Relaxed structures from a DFT study of Ge on Ga's site at the antiphase boundary on (110) in GaAs (F-43m); after sliding sideways from the ideal structure

They can include metastable forms, forms that only their symmetry keeps from distorting, and reference structures, such as a clean host or a free molecule. Many lattices were held, and may come from another functional. Learned potentials proposed many of the starting structures, and made any amorphous part.

A periodic cell with the fault and a point defect at one site (108 As, 107 Ga and 1 Ge atoms, charge +1), relaxed in r2SCAN:
216
Lattice="0 11.3437 0 -12.0318 0 0 0 0 36.1827" pbc="T T T"
Ga -10.026 3.008 0.943
Ga -2.005 3.008 0.943
As -8.023 4.424 0.947
As -4.009 4.424 0.947
As 0 4.423 0.944
As -8.018 10.088 0.943
As -4.014 10.088 0.943
Ga -6.016 3.007 0.951
Ga -10.023 8.675 0.952
Ga -6.016 8.666 0.954
Ga -2.008 8.675 0.952
As 0 10.088 0.96
Ga -8.014 0.161 2.932
Ga -4.017 0.161 2.932
Ga 0 0.188 2.935
Ga -8.027 5.831 2.947
Ga -4.005 5.831 2.947
Ga 0 5.841 2.934
As -10.02 1.581 2.961
As -6.016 1.583 2.968
As -2.011 1.581 2.961
As -6.016 7.242 2.974
As -10.031 7.261 2.975
As -2.001 7.261 2.975
Ga -10.041 3.024 4.942
Ga -1.991 3.025 4.941
As 0 4.441 4.946
As -8.012 10.104 4.942
As -4.02 10.104 4.942
Ga -6.016 3.015 4.965
As -8.026 4.421 4.956
As -4.006 4.422 4.956
Ga -9.999 8.681 4.985
Ga -6.016 8.677 4.968
Ga -2.034 8.68 4.984
As -0.001 10.101 4.958
As -10.019 1.495 6.943
As -6.016 1.508 6.945
As -2.014 1.494 6.942
As -10.024 7.162 6.94
As -6.016 7.166 6.941
As -2.008 7.161 6.94
Ga -7.998 0.007 7.05
Ga -4.034 0.007 7.05
Ge 0 0.041 7.051
Ga -8.016 5.705 7.051
Ga -4.016 5.705 7.051
Ga 0 5.71 7.05
Ga -8.018 4.21 8.942
Ga -4.014 4.209 8.942
Ga 0 4.219 8.946
As -10.014 8.429 9.035
As -2.019 8.429 9.036
Ga -0.001 9.846 9.006
Ga -8.006 9.885 8.96
Ga -4.027 9.885 8.96
As -10.035 2.749 9.056
As -1.996 2.748 9.056
As -6.016 2.751 9.056
As -6.016 8.412 9.052
Ga -10.013 1.237 11.032
Ga -6.017 1.236 11.031
Ga -2.02 1.236 11.032
As -8.03 5.493 11.038
As -4.003 5.493 11.038
As -0.001 5.493 11.044
Ga -10.033 6.909 11.029
Ga -6.016 6.896 11.025
Ga -2 6.909 11.029
As -0.001 11.186 11.045
As -8.018 11.163 11.051
As -4.016 11.163 11.051
As -10.026 2.675 13.024
As -6.016 2.679 13.02
As -2.007 2.675 13.024
As -10.026 8.344 13.023
As -6.016 8.337 13.02
As -2.007 8.344 13.023
Ga -0.001 9.755 13.049
Ga -8.024 4.095 13.052
Ga -4.009 4.095 13.052
Ga 0 4.09 13.055
Ga -8.019 9.757 13.058
Ga -4.015 9.758 13.058
Ga -10.025 1.25 15.04
Ga -6.016 1.256 15.039
Ga -2.007 1.25 15.04
As -8.022 5.507 15.047
As -4.011 5.508 15.047
As -0.001 5.506 15.048
Ga -10.028 6.922 15.043
Ga -6.017 6.923 15.042
Ga -2.005 6.922 15.042
As -8.019 11.179 15.047
As -4.013 11.179 15.047
As 0 11.179 15.038
As -10.027 2.668 17.045
As -6.016 2.671 17.046
As -2.006 2.668 17.045
Ga -8.022 4.087 17.05
Ga -4.01 4.087 17.05
As -10.027 8.343 17.045
As -6.016 8.342 17.046
As -2.006 8.343 17.045
Ga 0 9.759 17.045
Ga 0 4.085 17.051
Ga -8.021 9.759 17.051
Ga -4.012 9.76 17.051
As -8.022 5.506 19.044
As -4.011 5.506 19.044
As -0.001 5.506 19.044
As -8.021 11.178 19.045
As -4.011 11.178 19.045
As 0 11.177 19.041
Ga -10.027 1.25 19.06
Ga -2.006 1.25 19.06
Ga -6.016 1.251 19.06
Ga -10.027 6.922 19.06
Ga -6.016 6.922 19.06
Ga -2.005 6.922 19.06
Ga -8.022 4.087 21.045
Ga -4.011 4.088 21.045
Ga 0 4.088 21.045
Ga -8.021 9.759 21.045
Ga -4.011 9.759 21.045
Ga 0 9.759 21.043
As -10.027 2.671 21.069
As -6.016 2.672 21.069
As -2.005 2.671 21.069
As -10.027 8.343 21.068
As -6.016 8.343 21.069
As -2.006 8.343 21.068
As -8.022 5.493 23.044
As -4.011 5.493 23.044
As 0 5.493 23.044
As -8.021 11.165 23.044
As -4.011 11.165 23.044
As 0 11.165 23.043
Ga -10.027 1.231 23.07
Ga -6.016 1.231 23.07
Ga -2.005 1.231 23.07
Ga -10.027 6.903 23.07
Ga -6.016 6.902 23.07
Ga -2.005 6.903 23.07
As -10.027 2.756 25.035
As -6.016 2.756 25.035
As -2.005 2.756 25.035
As -10.027 8.428 25.035
As -6.016 8.427 25.035
As -2.006 8.428 25.035
Ga -8.022 4.21 25.143
Ga -4.011 4.21 25.142
Ga 0 4.21 25.142
Ga -8.021 9.882 25.142
Ga -4.011 9.882 25.142
Ga 0 9.882 25.142
Ga -8.021 0.044 27.031
Ga -4.011 0.044 27.031
Ga 0 0.044 27.032
Ga -8.022 5.716 27.031
Ga -4.01 5.716 27.031
Ga 0 5.716 27.031
As -10.027 1.498 27.138
As -6.016 1.499 27.138
As -2.005 1.498 27.138
As -10.027 7.17 27.138
As -6.016 7.17 27.138
As -2.005 7.17 27.138
Ga -10.027 3.023 29.101
Ga -6.016 3.024 29.101
Ga -2.005 3.023 29.101
As -8.022 4.433 29.131
As -4.01 4.433 29.131
As 0 4.433 29.13
Ga -10.027 8.695 29.102
Ga -6.016 8.695 29.102
Ga -2.005 8.695 29.102
As -8.021 10.105 29.13
As -4.011 10.105 29.13
As 0 10.105 29.133
Ga -8.021 0.168 31.127
Ga -4.011 0.168 31.127
Ga 0 0.167 31.132
As -10.027 1.583 31.105
As -6.016 1.584 31.105
As -2.005 1.583 31.105
Ga -8.022 5.839 31.129
Ga -4.01 5.84 31.129
Ga 0 5.84 31.128
As -10.027 7.256 31.106
As -6.016 7.255 31.106
As -2.005 7.256 31.106
Ga -10.027 3.004 33.112
Ga -6.016 3.005 33.112
Ga -2.005 3.004 33.111
As -8.022 4.42 33.13
As -4.01 4.421 33.13
As 0 4.42 33.129
Ga -10.026 8.677 33.114
Ga -6.016 8.677 33.113
Ga -2.005 8.678 33.114
As -8.021 10.093 33.129
As -4.011 10.093 33.129
As 0 10.093 33.137
Ga -8.018 0.168 35.123
Ga -4.013 0.168 35.123
Ga 0 0.168 35.133
As -10.026 1.584 35.128
As -6.016 1.588 35.13
As -2.006 1.584 35.128
Ga -8.021 5.84 35.123
Ga -4.01 5.84 35.123
Ga 0 5.841 35.121
As -10.027 7.258 35.129
As -6.016 7.256 35.128
As -2.005 7.258 35.129

A periodic cell with the fault and a point defect at one site (108 As, 107 Ga and 1 Ge atoms, charge +1), relaxed in r2SCAN:
216
Lattice="0 11.3437 0 -12.0318 0 0 0 0 36.1827" pbc="T T T"
Ga -10.027 3.026 0.935
Ga -6.011 2.996 0.945
Ga -2.012 2.996 0.945
As -8.014 4.418 0.934
As -4.011 4.417 0.941
As -0.008 4.418 0.934
Ga -10.028 8.675 0.949
As -4.012 10.078 0.949
Ga -6.022 8.666 0.96
Ga -2.001 8.666 0.96
As -12.028 10.097 0.951
As -8.027 10.097 0.951
Ga -4.011 0.145 2.943
Ga -12.019 5.837 2.915
Ga -8.035 5.837 2.916
Ga -4.011 5.823 2.938
Ga -7.993 0.151 2.96
Ga -0.029 0.151 2.96
As -10.027 1.578 2.967
As -6.006 1.579 2.966
As -2.016 1.58 2.967
As -6.018 7.238 2.98
As -2.004 7.239 2.98
As -10.027 7.26 2.972
Ge -10.025 3.011 4.976
Ga -5.997 2.986 4.976
Ga -2.023 2.987 4.976
As -8.017 4.432 4.951
As -4.01 4.436 4.954
As -0.003 4.433 4.951
Ga -10.027 8.69 4.977
Ga -6.01 8.679 4.975
Ga -2.011 8.679 4.975
As -8.016 10.092 4.955
As -4.01 10.096 4.952
As -0.005 10.094 4.955
As -10.025 1.482 6.95
As -10.025 7.179 6.948
As -6.015 7.163 6.94
As -2.004 7.163 6.94
Ga -7.989 0.031 7.046
Ga -0.03 0.032 7.047
As -6.004 1.498 6.955
As -2.016 1.499 6.955
Ga -4.01 0.024 7.057
Ga -12.02 5.718 7.082
Ga -8.031 5.718 7.081
Ga -4.01 5.707 7.062
As -10.025 2.765 9.047
Ga -8.01 4.21 8.961
Ga -4.009 4.215 8.957
Ga -0.008 4.21 8.962
As -6.023 8.426 9.044
As -1.995 8.427 9.044
Ga -12.021 9.889 8.959
Ga -8.029 9.889 8.96
Ga -4.009 9.875 8.951
As -6.01 2.754 9.059
As -2.008 2.754 9.059
As -10.025 8.428 9.057
Ga -10.025 1.226 11.027
Ga -6.01 1.231 11.031
Ga -2.007 1.231 11.031
As -4.009 5.502 11.046
Ga -10.025 6.905 11.032
Ga -6.017 6.91 11.025
Ga -2.001 6.91 11.025
As -4.009 11.16 11.045
As 0 11.167 11.05
As -12.03 5.495 11.05
As -8.02 5.495 11.05
As -8.018 11.167 11.05
As -10.025 2.674 13.017
As -6.012 2.674 13.022
As -2.006 2.673 13.023
As -10.025 8.344 13.024
As -6.015 8.345 13.022
As -2.003 8.345 13.022
Ga -8.018 4.088 13.055
Ga -4.009 4.094 13.052
Ga 0 4.088 13.055
Ga -12.03 9.759 13.057
Ga -8.02 9.759 13.057
Ga -4.009 9.76 13.055
Ga -10.026 1.25 15.036
Ga -6.014 1.252 15.04
Ga -2.006 1.252 15.04
As -8.02 5.506 15.047
As -4.01 5.508 15.047
As 0.001 5.506 15.047
Ga -10.026 6.922 15.041
Ga -6.015 6.923 15.039
Ga -2.004 6.923 15.039
As -8.02 11.18 15.047
As -4.01 11.178 15.047
As 0 11.18 15.047
As -10.026 2.67 17.043
As -6.016 2.67 17.046
As -2.006 2.67 17.046
Ga -8.021 4.087 17.049
Ga -4.011 4.087 17.049
Ga 0 4.086 17.05
As -10.026 8.342 17.046
As -6.016 8.342 17.045
As -2.005 8.341 17.045
Ga -8.021 9.759 17.049
Ga -4.011 9.758 17.049
Ga 0 9.759 17.049
As -8.022 5.507 19.044
As -4.012 5.507 19.044
As -0.001 5.506 19.044
As -8.022 11.178 19.044
As -4.012 11.178 19.044
As -0.001 11.178 19.044
Ga -10.027 1.25 19.058
Ga -6.017 1.251 19.059
Ga -2.006 1.251 19.059
Ga -10.027 6.923 19.059
Ga -6.017 6.923 19.059
Ga -2.006 6.923 19.059
Ga -8.023 4.088 21.044
Ga -4.012 4.089 21.044
Ga -0.002 4.088 21.044
Ga -8.023 9.76 21.044
Ga -4.012 9.76 21.044
Ga -0.002 9.76 21.044
As -10.028 2.672 21.067
As -6.017 2.673 21.068
As -2.007 2.673 21.068
As -10.028 8.344 21.068
As -6.018 8.344 21.068
As -2.007 8.344 21.068
As -8.024 5.495 23.043
As -4.013 5.495 23.043
As -0.002 5.495 23.043
As -8.024 11.167 23.044
As -4.013 11.167 23.043
As -0.003 11.167 23.044
Ga -10.029 1.232 23.069
Ga -6.018 1.233 23.069
Ga -2.008 1.233 23.069
Ga -10.029 6.904 23.069
Ga -6.019 6.904 23.069
Ga -2.008 6.904 23.069
As -10.029 2.758 25.035
As -6.019 2.758 25.034
As -2.008 2.758 25.034
As -10.029 8.43 25.034
As -6.019 8.43 25.034
As -2.008 8.43 25.034
Ga -8.024 4.212 25.14
Ga -4.013 4.212 25.14
Ga -0.003 4.212 25.14
Ga -8.024 9.884 25.141
Ga -4.013 9.884 25.141
Ga -0.003 9.884 25.141
Ga -8.024 0.046 27.029
Ga -4.013 0.046 27.028
Ga -0.003 0.046 27.029
Ga -8.024 5.718 27.028
Ga -4.013 5.718 27.028
Ga -0.002 5.718 27.028
As -10.029 1.499 27.138
As -6.018 1.5 27.137
As -2.008 1.5 27.137
As -10.029 7.173 27.138
As -6.019 7.172 27.138
As -2.008 7.173 27.138
Ga -10.029 3.025 29.101
Ga -6.018 3.025 29.099
Ga -2.008 3.025 29.099
As -8.023 4.435 29.128
As -4.013 4.435 29.129
As -0.002 4.435 29.128
Ga -10.029 8.698 29.099
Ga -6.018 8.697 29.1
Ga -2.007 8.697 29.1
As -8.023 10.107 29.13
As -4.013 10.107 29.129
As -0.002 10.107 29.13
Ga -8.023 0.17 31.127
Ga -4.013 0.169 31.126
Ga -0.003 0.17 31.128
As -10.028 1.585 31.108
As -6.017 1.586 31.104
As -2.008 1.586 31.104
Ga -8.023 5.84 31.124
Ga -4.013 5.841 31.126
Ga -0.002 5.84 31.124
As -10.028 7.256 31.103
As -6.018 7.256 31.104
As -2.007 7.256 31.104
Ga -10.028 3.005 33.116
Ga -6.015 3.004 33.111
Ga -2.009 3.004 33.111
As -8.022 4.419 33.127
As -4.012 4.424 33.129
As -0.002 4.42 33.126
Ga -10.028 8.677 33.109
Ga -6.018 8.676 33.111
Ga -2.007 8.676 33.111
As -8.023 10.093 33.129
As -4.012 10.091 33.127
As -0.001 10.093 33.129
Ga -8.018 0.165 35.123
Ga -4.011 0.157 35.125
Ga -0.005 0.165 35.123
As -10.027 1.578 35.136
As -6.014 1.58 35.126
As -2.009 1.58 35.125
Ga -8.022 5.843 35.114
Ga -4.012 5.842 35.123
Ga -0.002 5.843 35.113
As -10.028 7.259 35.126
As -6.019 7.26 35.13
As -2.005 7.26 35.13

A periodic cell with the fault and a point defect at one site (108 As, 107 Ga and 1 Ge atoms, charge +1), relaxed in r2SCAN:
216
Lattice="0 11.3437 0 -12.0318 0 0 0 0 36.1827" pbc="T T T"
Ga -10.039 3.003 0.93
Ga -1.995 3.004 0.93
As -0.001 4.425 0.946
As -8.013 10.087 0.939
As -4.022 10.087 0.939
As -0.002 10.089 0.942
Ga -6.017 2.99 0.951
As -8.024 4.407 0.953
As -4.01 4.407 0.953
Ga -10.001 8.66 0.971
Ga -6.017 8.652 0.957
Ga -2.034 8.659 0.971
Ga -8.004 0.126 2.948
Ga -4.031 0.127 2.948
Ga -8.019 5.821 2.95
Ga -4.016 5.821 2.95
Ga -0.001 5.83 2.949
Ge -0.002 0.157 2.951
As -10.023 1.58 2.976
As -6.017 1.583 2.975
As -2.012 1.581 2.976
As -10.025 7.243 2.977
As -6.018 7.244 2.977
As -2.01 7.242 2.977
As -8.026 4.418 4.949
As -4.008 4.418 4.949
Ga -10.042 3.022 5.012
Ga -6.017 3.01 4.987
Ga -1.992 3.022 5.013
As -0.001 4.44 4.959
Ga -10 8.681 4.969
Ga -6.017 8.674 4.983
Ga -2.035 8.68 4.97
As -8.013 10.102 4.964
As -4.021 10.103 4.964
As -0.002 10.102 4.963
As -10.032 7.177 6.945
As -6.016 7.16 6.944
As -2 7.176 6.945
As -10.019 1.498 6.961
As -6.016 1.501 6.953
As -2.013 1.498 6.962
Ga -8.014 0.039 7.069
Ga -4.019 0.039 7.069
Ga 0 0.065 7.072
Ga -8.028 5.709 7.053
Ga -4.005 5.709 7.054
Ga 0 5.717 7.066
Ga 0 9.869 8.947
Ga -8.023 4.217 8.954
Ga -4.008 4.217 8.954
Ga 0 4.215 8.958
As -6.016 8.419 9.05
Ga -8.017 9.879 8.957
Ga -4.014 9.879 8.957
As -10.026 2.761 9.061
As -6.016 2.763 9.053
As -2.005 2.761 9.061
As -10.023 8.426 9.052
As -2.008 8.426 9.052
Ga -10.025 1.231 11.028
Ga -6.016 1.236 11.026
Ga -2.006 1.231 11.029
As -8.021 5.495 11.047
As -4.01 5.495 11.048
Ga -10.026 6.904 11.029
Ga -6.015 6.904 11.028
Ga -2.005 6.903 11.029
As -8.019 11.166 11.046
As -4.012 11.166 11.046
As 0 11.166 11.035
As 0.001 5.495 11.05
As -10.026 2.671 13.022
As -6.016 2.673 13.022
As -2.005 2.671 13.022
As -10.026 8.346 13.02
As -6.016 8.345 13.021
As -2.005 8.346 13.02
Ga 0 9.761 13.045
Ga -8.021 4.088 13.053
Ga -4.01 4.088 13.053
Ga 0 4.087 13.054
Ga -8.02 9.761 13.053
Ga -4.011 9.761 13.053
Ga -10.027 1.25 15.038
Ga -6.016 1.251 15.038
Ga -2.006 1.25 15.038
As -8.022 5.507 15.045
As -4.01 5.507 15.045
As 0 5.507 15.046
Ga -10.027 6.923 15.036
Ga -6.016 6.923 15.037
Ga -2.005 6.923 15.037
As -8.021 11.179 15.046
As -4.011 11.179 15.046
As 0 11.178 15.041
As -10.027 2.67 17.044
As -6.016 2.671 17.044
As -2.005 2.67 17.044
Ga -8.022 4.087 17.046
Ga -4.011 4.087 17.046
Ga 0 4.087 17.047
As -10.027 8.342 17.043
As -6.016 8.341 17.044
As -2.006 8.342 17.043
Ga -8.021 9.759 17.047
Ga -4.011 9.759 17.047
Ga 0 9.759 17.044
As -8.021 5.507 19.042
As -4.01 5.507 19.042
As 0 5.507 19.043
As -8.021 11.179 19.042
As -4.011 11.179 19.042
As 0 11.178 19.041
Ga -10.027 1.251 19.056
Ga -6.016 1.251 19.056
Ga -2.005 1.251 19.056
Ga -10.027 6.923 19.056
Ga -6.016 6.923 19.056
Ga -2.005 6.923 19.056
Ga -8.021 4.089 21.04
Ga -4.01 4.088 21.04
Ga 0 4.088 21.04
Ga -8.021 9.76 21.04
Ga -4.01 9.76 21.04
Ga 0.001 9.76 21.04
As -10.026 2.673 21.066
As -6.015 2.673 21.066
As -2.005 2.672 21.066
As -10.026 8.345 21.066
As -6.015 8.344 21.066
As -2.005 8.345 21.066
As -8.021 5.495 23.041
As -4.01 5.495 23.041
As 0.001 5.495 23.041
As -8.02 11.167 23.041
As -4.01 11.167 23.041
As 0.001 11.167 23.042
Ga -10.026 1.233 23.066
Ga -6.015 1.233 23.066
Ga -2.005 1.233 23.066
Ga -10.026 6.905 23.066
Ga -6.015 6.904 23.065
Ga -2.005 6.905 23.066
As -10.026 2.758 25.032
As -6.015 2.759 25.032
As -2.004 2.758 25.032
As -10.025 8.43 25.033
As -6.015 8.429 25.032
As -2.004 8.43 25.033
Ga -8.02 4.212 25.137
Ga -4.009 4.212 25.137
Ga 0.001 4.212 25.137
Ga -8.02 9.884 25.137
Ga -4.01 9.884 25.137
Ga 0.001 9.883 25.139
Ga -8.02 0.046 27.025
Ga -4.01 0.046 27.025
Ga 0.001 0.046 27.029
Ga -8.021 5.717 27.026
Ga -4.009 5.717 27.026
Ga 0.001 5.718 27.026
As -10.025 1.5 27.135
As -6.015 1.501 27.135
As -2.005 1.5 27.135
As -10.026 7.172 27.136
As -6.015 7.172 27.136
As -2.004 7.172 27.137
Ga -10.026 3.024 29.095
Ga -6.015 3.025 29.096
Ga -2.004 3.024 29.095
As -8.021 4.435 29.128
As -4.009 4.435 29.128
As 0.001 4.434 29.127
Ga -10.025 8.697 29.098
Ga -6.015 8.697 29.096
Ga -2.005 8.697 29.098
As -8.02 10.107 29.127
As -4.01 10.107 29.127
As 0.001 10.107 29.132
Ga -8.018 0.168 31.123
Ga -4.012 0.168 31.124
Ga 0.001 0.169 31.13
As -10.025 1.583 31.101
As -6.015 1.587 31.103
As -2.005 1.583 31.101
Ga -8.02 5.841 31.124
Ga -4.009 5.841 31.124
Ga 0.001 5.841 31.122
As -10.026 7.257 31.104
As -6.015 7.256 31.101
As -2.004 7.257 31.104
Ga -10.026 3.009 33.101
Ga -6.016 3.007 33.11
Ga -2.006 3.009 33.101
As -8.022 4.424 33.129
As -4.009 4.424 33.129
As 0 4.423 33.126
Ga -10.023 8.675 33.111
Ga -6.016 8.667 33.113
Ga -2.009 8.675 33.111
As -8.019 10.089 33.125
As -4.014 10.089 33.125
As 0 10.088 33.138
Ga -8.016 0.161 35.116
Ga -4.017 0.161 35.116
Ga -0.001 0.193 35.109
As -10.019 1.585 35.118
As -6.017 1.584 35.124
As -2.014 1.585 35.118
Ga -8.027 5.832 35.131
Ga -4.007 5.832 35.13
Ga -0.001 5.839 35.12
As -6.017 7.245 35.131
As -10.032 7.262 35.133
As -2.002 7.262 35.133

A periodic cell with the fault and a point defect at one site (108 As, 107 Ga and 1 Ge atoms, charge +1), relaxed in r2SCAN:
216
Lattice="0 11.3437 0 -12.0318 0 0 0 0 36.1827" pbc="T T T"
Ge -10.026 2.997 0.957
Ga -5.996 2.961 0.963
Ga -2.026 2.962 0.963
As -8.015 4.417 0.951
As -4.011 4.42 0.952
As -0.007 4.417 0.95
Ga -10.027 8.666 0.963
Ga -6.011 8.656 0.964
Ga -2.01 8.656 0.963
As -8.017 10.076 0.951
As -4.011 10.079 0.952
As -0.004 10.077 0.951
Ga -7.994 0.151 2.939
Ga -0.026 0.152 2.939
Ga -4.01 0.145 2.955
As -10.026 1.578 2.976
As -6.006 1.579 2.987
As -2.014 1.579 2.988
Ga -12.018 5.837 2.983
Ga -8.034 5.837 2.983
Ga -4.01 5.825 2.962
As -6.018 7.242 2.976
As -2.002 7.242 2.976
As -10.026 7.261 2.983
Ga -10.026 3.042 5.001
Ga -6.009 3.017 4.995
Ga -2.011 3.018 4.995
As -8.014 4.43 4.969
As -4.01 4.433 4.964
As -0.005 4.431 4.969
Ga -10.026 8.699 4.992
Ga -6.021 8.692 4.981
Ga -1.999 8.691 4.981
As -12.025 10.116 4.955
As -8.026 10.115 4.954
As -4.01 10.097 4.956
As -10.025 1.493 6.944
As -6.017 7.178 6.949
As -2.003 7.178 6.949
As -6.013 1.498 6.953
As -2.007 1.499 6.953
As -10.025 7.177 6.952
Ga -8.016 0.044 7.064
Ga -4.009 0.038 7.062
Ga -0.003 0.044 7.064
Ga -8.02 5.723 7.07
Ga -4.01 5.723 7.063
Ga 0 5.724 7.07
As -10.026 2.76 9.046
Ga -8.019 4.214 8.954
Ga -4.01 4.219 8.953
Ga 0 4.214 8.954
Ga -12.03 9.885 8.955
Ga -8.02 9.885 8.955
Ga -4.01 9.885 8.955
As -6.013 2.761 9.054
As -2.006 2.761 9.054
As -10.025 8.432 9.056
As -6.015 8.432 9.054
As -2.004 8.432 9.054
Ga -10.025 1.235 11.021
Ga -6.014 1.236 11.025
Ga -2.005 1.236 11.025
As -12.03 5.496 11.047
As -8.02 5.496 11.047
As -4.009 5.498 11.047
Ga -10.025 6.906 11.026
Ga -6.015 6.906 11.025
Ga -2.004 6.906 11.025
As -8.02 11.171 11.046
As -4.01 11.169 11.046
As 0.001 11.171 11.045
As -10.026 2.675 13.019
As -6.015 2.675 13.022
As -2.005 2.675 13.022
As -10.026 8.347 13.021
As -6.016 8.347 13.02
As -2.004 8.347 13.02
Ga -8.021 9.763 13.05
Ga -4.01 9.762 13.05
Ga 0.001 9.763 13.05
Ga -8.02 4.09 13.051
Ga -4.01 4.091 13.051
Ga 0.001 4.09 13.051
Ga -10.026 1.252 15.034
Ga -6.015 1.252 15.035
Ga -2.005 1.252 15.035
As -8.021 5.509 15.045
As -4.01 5.509 15.045
As 0.001 5.509 15.045
Ga -10.026 6.925 15.035
Ga -6.016 6.925 15.035
Ga -2.005 6.925 15.035
As -8.021 11.18 15.045
As -4.01 11.18 15.045
As 0 11.18 15.045
As -10.027 2.671 17.043
As -6.016 2.671 17.044
As -2.006 2.671 17.044
Ga -8.021 4.088 17.044
Ga -4.011 4.088 17.044
Ga 0 4.088 17.044
As -10.027 8.343 17.044
As -6.016 8.343 17.043
As -2.005 8.343 17.043
Ga -8.021 9.76 17.044
Ga -4.011 9.76 17.044
Ga 0 9.76 17.044
As -8.022 5.507 19.042
As -4.011 5.508 19.042
As -0.001 5.508 19.042
As -8.022 11.18 19.042
As -4.011 11.179 19.042
As -0.001 11.179 19.042
Ga -10.027 1.252 19.054
Ga -6.016 1.252 19.054
Ga -2.006 1.252 19.054
Ga -10.027 6.924 19.054
Ga -6.017 6.924 19.054
Ga -2.006 6.924 19.054
Ga -8.023 4.089 21.038
Ga -4.012 4.09 21.039
Ga -0.001 4.089 21.038
Ga -8.023 9.761 21.039
Ga -4.012 9.761 21.039
Ga -0.001 9.761 21.039
As -10.028 2.673 21.066
As -6.017 2.674 21.066
As -2.007 2.674 21.066
As -10.028 8.346 21.066
As -6.018 8.345 21.066
As -2.007 8.345 21.066
As -8.023 5.496 23.04
As -4.013 5.496 23.04
As -0.002 5.496 23.04
As -8.023 11.168 23.041
As -4.013 11.167 23.041
As -0.002 11.168 23.041
Ga -10.028 1.233 23.065
Ga -6.018 1.233 23.063
Ga -2.008 1.233 23.063
Ga -10.028 6.906 23.064
Ga -6.018 6.905 23.064
Ga -2.007 6.905 23.064
As -10.029 2.758 25.034
As -6.018 2.759 25.031
As -2.008 2.759 25.031
As -10.029 8.431 25.032
As -6.018 8.43 25.032
As -2.007 8.43 25.032
Ga -8.023 4.212 25.134
Ga -4.013 4.213 25.135
Ga -0.002 4.212 25.134
Ga -8.023 9.885 25.136
Ga -4.013 9.884 25.135
Ga -0.002 9.885 25.136
Ga -8.022 0.046 27.025
Ga -4.012 0.045 27.023
Ga -0.003 0.046 27.025
Ga -8.023 5.717 27.022
Ga -4.013 5.718 27.024
Ga -0.002 5.717 27.022
As -10.028 1.499 27.138
As -6.017 1.501 27.134
As -2.008 1.501 27.134
As -10.028 7.172 27.134
As -6.018 7.171 27.135
As -2.007 7.172 27.135
Ga -10.028 3.023 29.101
Ga -6.015 3.023 29.095
Ga -2.009 3.023 29.095
As -8.022 4.432 29.125
As -4.012 4.437 29.127
As -0.002 4.432 29.125
Ga -10.028 8.696 29.093
Ga -6.018 8.695 29.096
Ga -2.007 8.695 29.096
As -8.023 10.105 29.127
As -4.012 10.104 29.125
As -0.001 10.106 29.127
Ga -8.019 0.164 31.124
Ga -4.012 0.156 31.126
Ga -0.005 0.164 31.124
As -10.027 1.577 31.112
As -6.014 1.578 31.1
As -2.01 1.579 31.1
Ga -8.022 5.841 31.115
Ga -4.012 5.84 31.125
Ga -0.002 5.842 31.115
As -10.028 7.257 31.101
As -6.019 7.257 31.104
As -2.005 7.258 31.104
Ga -10.028 3.027 33.096
Ga -6.011 2.995 33.104
Ga -2.012 2.995 33.104
As -8.014 4.417 33.118
As -4.012 4.416 33.125
As -0.009 4.417 33.118
Ga -10.028 8.674 33.108
Ga -6.022 8.665 33.12
Ga -2.001 8.666 33.12
As -12.028 10.096 33.133
As -8.027 10.096 33.133
As -4.012 10.077 33.131
Ga -7.994 0.149 35.143
Ga -4.011 0.142 35.128
Ga -0.029 0.15 35.143
As -10.027 1.578 35.126
As -6.007 1.578 35.123
As -2.016 1.579 35.123
Ga -12.02 5.838 35.1
Ga -8.034 5.837 35.101
Ga -4.011 5.823 35.123
As -6.018 7.241 35.138
As -2.004 7.241 35.138
As -10.027 7.26 35.129
